Relaxed surfaces of Ti3C (Immm)

Miller indices refer to the conventional cell with roughly a = 3.1 Å, b = 4.2 Å, c = 9.0 Å. A slab's termination, or an adsorbate's site, needn't be the most stable one. Unless it was free, the lattice is the bulk crystal's, which may come from another functional.

A (213) slab (16 C and 48 Ti atoms), relaxed in r2SCAN:
64
Lattice="8.8937 0 0 -2.8442 10.0659 0 0 0 25.2125" pbc="T T F"
Ti 6.132 4.92 7.554
Ti -0.263 6.284 7.667
Ti 2.054 8.12 7.743
C 6.653 6.774 8.01
Ti 5.951 1.878 8.729
Ti -0.404 3.566 8.689
Ti 2.268 5.474 8.742
Ti 4.745 7.037 8.837
Ti 3.587 0.188 8.943
Ti -1.653 8.555 8.924
C 4.019 2.23 9.126
C 6.533 3.876 9.219
C 2.779 7.342 9.423
Ti 2.126 2.367 9.93
Ti 4.585 4.07 9.974
Ti 7.138 5.884 10.027
Ti 8.568 0.791 10.067
Ti 0.788 7.534 10.108
Ti 3.274 9.229 10.179
C 0.17 2.726 10.511
C -1.194 7.788 10.783
Ti 7.049 3.04 11.101
Ti 4.597 1.455 11.18
Ti 0.758 4.653 11.153
Ti 3.251 6.589 11.312
Ti 5.742 8.175 11.412
Ti -0.694 9.775 11.377
C 5.115 3.358 11.905
C 3.785 8.443 12.101
Ti 0.675 2.125 12.475
Ti 3.156 3.669 12.507
Ti 5.623 5.302 12.567
Ti -0.635 7.206 12.645
Ti 7.157 0.317 12.738
Ti 1.832 8.839 12.706
C 1.203 4.065 13.112
C -0.126 9.15 13.307
Ti 5.683 2.734 13.836
Ti -0.753 4.333 13.801
Ti 1.737 5.919 13.901
Ti 3.235 0.987 14.033
Ti 4.23 7.856 14.059
Ti -2.06 9.468 14.111
C 6.182 4.72 14.43
C 4.818 9.782 14.702
Ti 1.714 3.28 15.034
Ti 8.159 1.651 15.145
Ti 4.2 4.974 15.104
Ti 6.744 6.624 15.185
Ti 0.404 8.438 15.239
Ti 5.706 0.076 15.283
C 2.209 5.166 15.79
C -1.545 8.632 15.993
C 3.813 0.213 16.087
Ti 4.246 2.254 16.269
Ti 6.641 3.954 16.288
Ti 0.243 5.471 16.375
Ti 1.881 0.565 16.484
Ti 2.72 7.034 16.471
Ti 5.393 8.942 16.523
C 7.229 5.735 17.202
Ti 2.934 4.388 17.469
Ti 5.251 6.224 17.546
Ti -1.144 7.588 17.658

A (012) slab (14 C and 42 Ti atoms), relaxed in r2SCAN:
56
Lattice="3.0825 0 0 0 24.6663 0 0 0 25.0588" pbc="T T F"
Ti 3.073 8.067 7.685
Ti 3.073 20.401 7.685
Ti 1.531 10.349 7.981
Ti 1.531 22.682 7.981
Ti 1.531 3.211 8.729
Ti 1.531 15.544 8.729
Ti 3.073 0.809 8.783
Ti 3.073 13.142 8.783
C 1.531 11.855 9.386
C 1.531 24.188 9.386
Ti 3.073 5.687 9.487
Ti 3.073 18.02 9.487
Ti 1.531 8.19 10.005
Ti 1.531 20.524 10.005
C 1.531 4.527 10.309
C 1.531 16.86 10.309
Ti 3.073 10.774 10.405
Ti 3.073 23.107 10.405
C 3.073 7.094 11.011
C 3.073 19.427 11.011
Ti 1.531 0.819 11.082
Ti 1.531 13.152 11.082
Ti 3.073 3.324 11.354
Ti 3.073 15.657 11.354
Ti 1.531 6.001 11.882
Ti 1.531 18.334 11.882
C 1.531 2.351 12.508
Ti 3.073 8.518 12.508
C 1.531 14.685 12.508
Ti 3.073 20.851 12.508
Ti 1.531 11.035 13.134
Ti 1.531 23.368 13.134
Ti 3.073 1.379 13.662
Ti 3.073 13.712 13.662
Ti 1.531 3.884 13.934
Ti 1.531 16.217 13.934
C 3.073 9.942 14.006
C 3.073 22.275 14.006
Ti 3.073 6.262 14.612
Ti 3.073 18.595 14.612
C 1.531 0.176 14.708
C 1.531 12.509 14.708
Ti 1.531 8.846 15.012
Ti 1.531 21.179 15.012
Ti 3.073 11.349 15.529
Ti 3.073 23.683 15.529
C 1.531 5.181 15.631
C 1.531 17.514 15.631
Ti 3.073 3.894 16.233
Ti 3.073 16.227 16.233
Ti 1.531 1.492 16.288
Ti 1.531 13.825 16.288
Ti 1.531 6.687 17.035
Ti 1.531 19.02 17.035
Ti 3.073 8.969 17.332
Ti 3.073 21.302 17.332

A (013) slab (12 C and 36 Ti atoms), relaxed in r2SCAN:
48
Lattice="3.0825 0 0 0 15.4629 0 0 0 29.5436" pbc="T T F"
Ti 1.587 14.915 7.13
Ti 0.045 1.949 7.837
Ti 0.046 12.703 7.766
C 1.587 0.83 8.625
Ti 0.045 15.222 9.612
Ti 1.587 7.557 9.773
Ti 0.046 4.629 9.88
Ti 0.045 10.191 9.87
Ti 1.586 12.785 9.998
Ti 1.587 2.233 10.164
C 1.586 9.24 10.882
C 0.045 11.842 11.121
C 1.588 4.039 11.159
Ti 1.587 5.851 12.141
Ti 0.045 8.354 12.198
Ti 1.586 10.925 12.183
Ti 1.584 0.464 12.307
Ti 0.046 3.386 12.436
Ti 0.044 13.495 12.387
C 1.586 7.474 13.448
C 0.043 15.228 13.538
Ti 0.045 6.626 14.517
Ti 0.043 1.49 14.697
Ti 1.587 9.132 14.709
Ti 1.584 14.435 14.727
Ti 0.047 11.681 14.794
Ti 1.585 4.126 15.087
C 1.588 10.816 15.935
C 0.044 3.137 16.011
Ti 1.586 2.07 17.102
Ti 1.585 7.041 17.102
Ti 0.047 10.064 17.131
Ti 1.586 12.538 17.115
Ti 0.044 15.155 17.312
Ti 0.043 4.528 17.63
C 0.043 6.476 18.411
C 1.585 14.204 18.353
C 0.044 1.602 18.724
Ti 0.043 8.351 19.319
Ti 0.044 13.315 19.504
Ti 1.586 0.377 19.61
Ti 1.585 3.082 19.571
Ti 1.584 5.988 19.743
Ti 1.585 10.832 19.804
C 0.044 9.792 20.82
Ti 1.585 8.693 21.642
Ti 1.585 13.4 21.741
Ti 0.044 11.182 22.301

A (013) slab (18 C and 54 Ti atoms), relaxed in r2SCAN:
72
Lattice="3.0825 0 0 0 15.4629 0 0 0 36.8946" pbc="T T F"
Ti 1.606 14.836 7.153
Ti 0.065 1.872 7.807
Ti 0.064 12.633 7.806
C 1.606 0.775 8.627
Ti 0.065 15.19 9.636
Ti 1.607 7.532 9.843
Ti 0.065 4.63 9.856
Ti 0.065 10.142 9.936
Ti 1.606 12.744 10.034
Ti 1.606 2.224 10.12
C 1.606 9.205 10.966
C 1.606 4.038 11.116
C 0.065 11.81 11.167
Ti 1.606 5.801 12.198
Ti 1.606 10.904 12.242
Ti 1.606 0.461 12.339
Ti 0.065 8.309 12.277
Ti 0.065 3.301 12.366
Ti 0.065 13.479 12.41
C 1.606 7.426 13.541
C 0.065 15.209 13.563
Ti 0.065 6.599 14.626
Ti 1.606 9.151 14.743
Ti 1.606 14.369 14.732
Ti 0.065 1.446 14.761
Ti 1.605 3.966 14.879
Ti 0.065 11.674 14.855
C 0.064 3.101 16.024
C 1.606 10.825 15.994
Ti 1.605 2.244 17.148
Ti 0.064 9.967 17.131
Ti 0.063 4.79 17.23
Ti 1.606 12.501 17.245
Ti 1.604 7.304 17.272
Ti 0.064 15.035 17.312
C 0.063 6.488 18.431
C 1.605 14.193 18.473
Ti 1.605 5.646 19.59
Ti 0.064 13.393 19.644
Ti 1.606 0.435 19.674
Ti 0.064 2.989 19.736
Ti 0.063 8.166 19.666
Ti 1.604 10.686 19.72
C 1.606 2.142 20.851
C 0.063 9.858 20.884
Ti 0.064 1.276 22.001
Ti 1.604 9.063 22.063
Ti 0.063 11.568 22.076
Ti 1.606 3.766 22.151
Ti 0.065 6.328 22.168
Ti 1.604 14.179 22.355
C 1.606 5.483 23.328
C 0.063 13.26 23.344
Ti 1.605 1.777 24.51
Ti 1.606 7.218 24.483
Ti 1.604 12.217 24.459
Ti 0.065 4.77 24.555
Ti 0.064 9.818 24.667
Ti 0.063 14.708 24.923
C 1.606 8.879 25.72
C 0.063 1.156 25.794
C 0.064 11.707 26.083
Ti 0.063 3.019 26.73
Ti 0.065 7.977 26.864
Ti 1.605 13.228 26.881
Ti 1.605 10.509 26.973
Ti 1.605 0.642 27.11
Ti 1.605 5.504 27.229
C 0.064 4.453 28.236
Ti 1.605 3.351 29.054
Ti 1.606 8.05 29.105
Ti 0.064 5.839 29.718

A (116) slab (16 C and 48 Ti atoms), relaxed in r2SCAN:
64
Lattice="5.1866 0 0 0.6189 17.4286 0 0 0 25.0364" pbc="T T F"
Ti 2.559 2.259 8.081
Ti 3.901 16.942 8.148
Ti 1.793 5.178 8.157
Ti 0.961 8.319 8.167
Ti 5.37 11.057 8.276
Ti 4.697 13.886 8.286
C 4.29 1.332 8.475
C 1.958 10.097 8.555
Ti 0.758 0.295 9.211
Ti 5.143 3.081 9.194
Ti 3.611 9.061 9.276
Ti 2.792 11.84 9.293
Ti 4.39 6.119 9.387
Ti 2.115 14.813 9.399
C 0.842 4.924 9.859
C 5.27 7.95 9.959
C 3.026 16.663 9.958
Ti 3.389 1.029 10.498
Ti 1.755 6.778 10.527
Ti 4.732 15.577 10.549
Ti 2.569 3.975 10.626
Ti 1.068 9.729 10.569
Ti 5.501 12.729 10.643
C 3.489 5.814 11.27
C 1.224 14.555 11.298
Ti 5.215 4.72 11.783
Ti 4.415 7.61 11.823
Ti 2.916 13.475 11.843
Ti 2.166 16.333 11.81
Ti 0.76 1.851 11.927
Ti 3.67 10.618 11.925
C 1.684 3.646 12.518
C 4.574 12.421 12.519
Ti 2.588 5.449 13.112
Ti 5.497 14.216 13.109
Ti 3.341 2.592 13.193
Ti 1.843 8.457 13.213
Ti 4.711 17.162 13.226
Ti 1.042 11.347 13.253
C 5.033 1.513 13.738
C 2.768 10.253 13.767
Ti 0.756 3.338 14.393
Ti 3.689 12.092 14.41
Ti 1.525 0.49 14.488
Ti 5.189 6.338 14.468
Ti 4.502 9.289 14.509
Ti 2.868 15.038 14.538
C 0.988 8.117 15.077
C 3.85 16.833 15.078
C 5.415 11.143 15.177
Ti 4.143 1.254 15.637
Ti 1.867 9.948 15.65
Ti 3.466 4.227 15.743
Ti 2.646 7.006 15.761
Ti 1.115 12.986 15.842
Ti 5.499 15.772 15.825
C 4.299 5.97 16.481
C 1.968 14.735 16.561
Ti 1.56 2.181 16.75
Ti 0.887 5.01 16.76
Ti 5.297 7.748 16.869
Ti 4.465 10.889 16.879
Ti 2.975 16.553 16.889
Ti 3.698 13.808 16.956

A (118) slab (22 C and 66 Ti atoms), relaxed in r2SCAN:
88
Lattice="10.3732 0 0 -0.4518 10.9068 0 0 0 26.0555" pbc="T T F"
Ti 2.932 10.055 7.679
Ti 8.124 10.054 7.708
Ti 2.575 1.809 7.988
Ti 7.653 1.837 8.1
C 4.312 0.858 8.281
C 9.451 0.859 8.316
Ti 6.941 4.634 8.432
Ti 1.816 4.684 8.372
Ti 0.977 7.736 8.675
Ti 6.258 7.685 8.723
Ti 5.511 10.628 8.904
Ti 0.338 10.665 8.887
Ti -0.092 2.515 9.192
Ti 5.096 2.495 9.269
C 1.98 9.389 9.331
C 7.172 9.412 9.368
Ti 4.439 5.402 9.696
Ti 9.549 5.441 9.686
Ti 3.654 8.314 9.936
C 0.857 4.216 10.022
Ti 8.843 8.359 9.985
Ti 3.36 0.221 10.222
Ti 8.537 0.265 10.255
C 0.115 7.197 10.446
C 5.308 7.198 10.458
Ti 2.603 3.189 10.692
Ti 7.712 3.223 10.665
Ti 1.781 5.97 10.887
Ti 6.99 6.042 10.94
Ti 1.101 8.911 11.221
Ti 6.272 8.924 11.24
C 3.511 4.935 11.537
C 8.683 4.945 11.54
Ti 0.776 0.892 11.733
Ti 5.932 0.955 11.708
Ti 0.03 3.792 11.918
Ti 5.199 3.802 12
Ti 9.64 6.649 12.288
Ti 4.427 6.654 12.269
C 1.683 2.64 12.525
C 6.866 2.656 12.514
Ti 3.667 9.594 12.74
Ti 8.863 9.599 12.758
Ti 3.355 1.529 13.028
Ti 8.541 1.529 13.028
Ti 2.591 4.371 13.316
Ti 7.768 4.365 13.298
C 5.026 0.417 13.53
C 10.216 0.401 13.541
Ti 1.83 7.31 13.786
Ti 6.99 7.315 13.767
Ti 1.058 10.162 14.055
Ti 6.227 10.172 14.137
Ti 0.778 2.102 14.348
Ti 5.933 2.166 14.322
C 2.747 9.029 14.518
C 7.948 9.019 14.516
Ti -0.015 5.04 14.816
Ti 5.156 5.054 14.835
Ti 9.641 7.922 15.115
Ti 4.477 7.994 15.169
Ti 8.919 10.742 15.391
Ti 3.654 10.775 15.363
C 0.949 6.766 15.597
C 6.142 6.767 15.609
Ti 3.349 2.836 15.833
Ti 8.545 2.793 15.801
C 5.401 9.749 16.034
Ti 7.787 5.605 16.07
Ti 2.603 5.65 16.119
Ti 7.081 8.523 16.369
Ti 1.819 8.562 16.359
C 4.277 4.575 16.724
C 9.458 4.552 16.688
Ti 1.613 0.562 16.786
Ti 6.801 0.542 16.863
Ti 0.746 3.336 17.151
Ti 5.919 3.299 17.168
Ti 0 6.279 17.332
Ti 5.28 6.228 17.38
Ti 9.689 9.33 17.623
C 7.631 2.198 17.74
Ti 4.441 9.28 17.684
C 2.397 2.199 17.774
Ti 9.429 1.22 17.955
Ti 4.134 1.249 18.067
Ti 8.507 3.91 18.347
Ti 3.325 3.909 18.376

A (127) slab (20 C and 60 Ti atoms), relaxed in r2SCAN:
80
Lattice="7.4436 0 0 2.9843 15.1234 0 0 0 25.0751" pbc="T T F"
Ti 0.102 0.056 7.516
Ti 2.83 12.31 7.848
Ti 5.24 4.518 7.983
Ti 4.885 1.453 8.158
Ti 2.444 9.206 8.315
C 4.247 13.763 8.27
Ti 8.062 13.867 8.258
C 6.277 6.164 8.546
Ti 2.502 6.303 8.658
Ti 7.815 10.919 8.789
Ti 2.555 3.216 8.853
Ti 7.532 7.734 8.863
Ti 2.527 0.068 9.138
C 3.809 4.812 9.376
Ti 5.299 12.409 9.436
Ti 7.536 4.825 9.505
C 9.037 12.53 9.491
C 3.671 1.747 9.761
Ti 7.353 1.877 9.848
Ti 5.12 9.454 9.823
Ti 4.988 6.394 10.105
Ti 2.963 14.035 10.073
C 6.474 10.989 10.383
Ti 2.776 11.066 10.444
Ti 4.895 3.348 10.523
C 1.251 3.376 10.464
Ti 2.658 8.085 10.83
Ti 4.892 0.478 10.939
Ti 2.506 4.996 11.091
Ti 7.737 12.541 11.107
Ti 7.656 9.589 11.358
Ti 2.487 1.996 11.478
C 3.92 9.659 11.514
C 6.167 2.03 11.575
Ti 7.55 6.679 11.829
Ti 5.334 14.179 11.948
Ti 7.432 3.596 12.135
Ti 5.266 11.129 12.12
Ti 5.097 8.237 12.487
C 8.809 8.257 12.466
C 3.633 0.617 12.609
Ti 7.345 0.637 12.589
Ti 5.009 5.278 12.941
Ti 2.716 12.869 12.955
Ti 2.649 9.819 13.127
Ti 4.892 2.195 13.247
C 6.275 6.844 13.5
Ti 2.511 6.878 13.597
C 4.063 14.339 13.561
Ti 7.77 14.409 13.717
Ti 2.492 3.878 13.984
Ti 7.69 11.457 13.968
Ti 7.55 8.396 14.136
Ti 2.34 0.789 14.245
C 3.747 5.498 14.611
Ti 7.547 5.526 14.552
Ti 5.207 12.932 14.631
C 8.953 13.008 14.692
Ti 7.454 2.48 14.97
Ti 5.019 9.963 15.002
Ti 5.089 6.998 15.227
C 8.771 7.128 15.314
Ti 10.306 14.544 15.252
Ti 4.906 4.049 15.57
C 6.389 11.468 15.584
Ti 2.684 11.589 15.639
C 1.19 4.062 15.699
Ti 2.471 8.806 15.937
Ti 4.91 1.14 16.212
Ti 2.444 5.658 16.222
Ti 7.611 13.079 16.286
Ti 2.496 2.571 16.417
C 6.165 2.71 16.529
Ti 7.364 10.131 16.817
C 3.735 10.235 16.805
Ti 5.538 14.791 16.76
Ti 7.556 7.421 16.918
Ti 7.202 4.357 17.092
Ti 5.153 11.688 17.227
Ti 4.897 8.818 17.559

A (118) slab (11 C and 33 Ti atoms), relaxed in r2SCAN with the first 16 atoms held:
44
Lattice="5.1866 0 0 -0.4518 10.9068 0 0 0 25.8039" pbc="T T F"
Ti 1.832 6.036 10.963
Ti 1.071 8.884 11.228
C 3.509 4.909 11.479
Ti 0.761 0.935 11.731
Ti 0 3.783 11.995
Ti 4.425 6.63 12.26
C 1.677 2.656 12.512
Ti 3.664 9.588 12.763
Ti 3.355 1.529 13.028
Ti 2.593 4.377 13.292
C 5.032 0.402 13.544
Ti 1.832 7.334 13.795
Ti 1.071 10.182 14.06
Ti 0.761 2.123 14.325
C 2.748 9.055 14.576
Ti 0 5.08 14.828
Ti 2.945 10.037 7.705
Ti 2.554 1.796 7.96
C 4.305 0.858 8.288
Ti 1.786 4.675 8.381
Ti 1.038 7.731 8.689
Ti 0.348 10.656 8.893
Ti -0.055 2.504 9.199
C 1.989 9.414 9.376
Ti 4.428 5.442 9.677
Ti 3.667 8.355 9.966
C 0.864 4.239 10.067
Ti 3.377 0.256 10.24
C 0.124 7.186 10.439
Ti 2.553 3.188 10.683
Ti 4.457 7.96 15.136
Ti 3.683 10.784 15.378
C 0.961 6.799 15.612
Ti 3.379 2.845 15.8
Ti 2.615 5.66 16.105
Ti 1.901 8.553 16.403
C 4.291 4.588 16.707
Ti 1.618 0.577 16.778
Ti 0.762 3.346 17.147
Ti 0.046 6.29 17.36
Ti 4.553 9.351 17.6
C 2.434 2.202 17.728
Ti 4.216 1.218 17.929
Ti 3.334 3.904 18.352

A (011) slab (4 C and 12 Ti atoms), relaxed in r2SCAN with the first 6 atoms held:
16
Lattice="3.0825 0 0 1.5413 4.9977 0 0 0 28.5625" pbc="T T F"
Ti 1.541 3.907 12.441
C 3.083 2.611 13.036
Ti 1.541 1.315 13.631
Ti 3.083 3.481 14.931
Ti 3.083 0.65 16.231
C 3.083 4.352 16.827
Ti 1.541 4.944 7.501
Ti 1.541 2.148 8.644
C 3.083 0.882 9.256
Ti 3.083 4.532 9.815
Ti 3.083 1.718 11.151
Ti 1.541 3.026 17.37
Ti 1.541 0.149 18.774
Ti 3.083 2.3 19.9
C 1.541 1.149 20.746
Ti 1.541 4.818 21.047
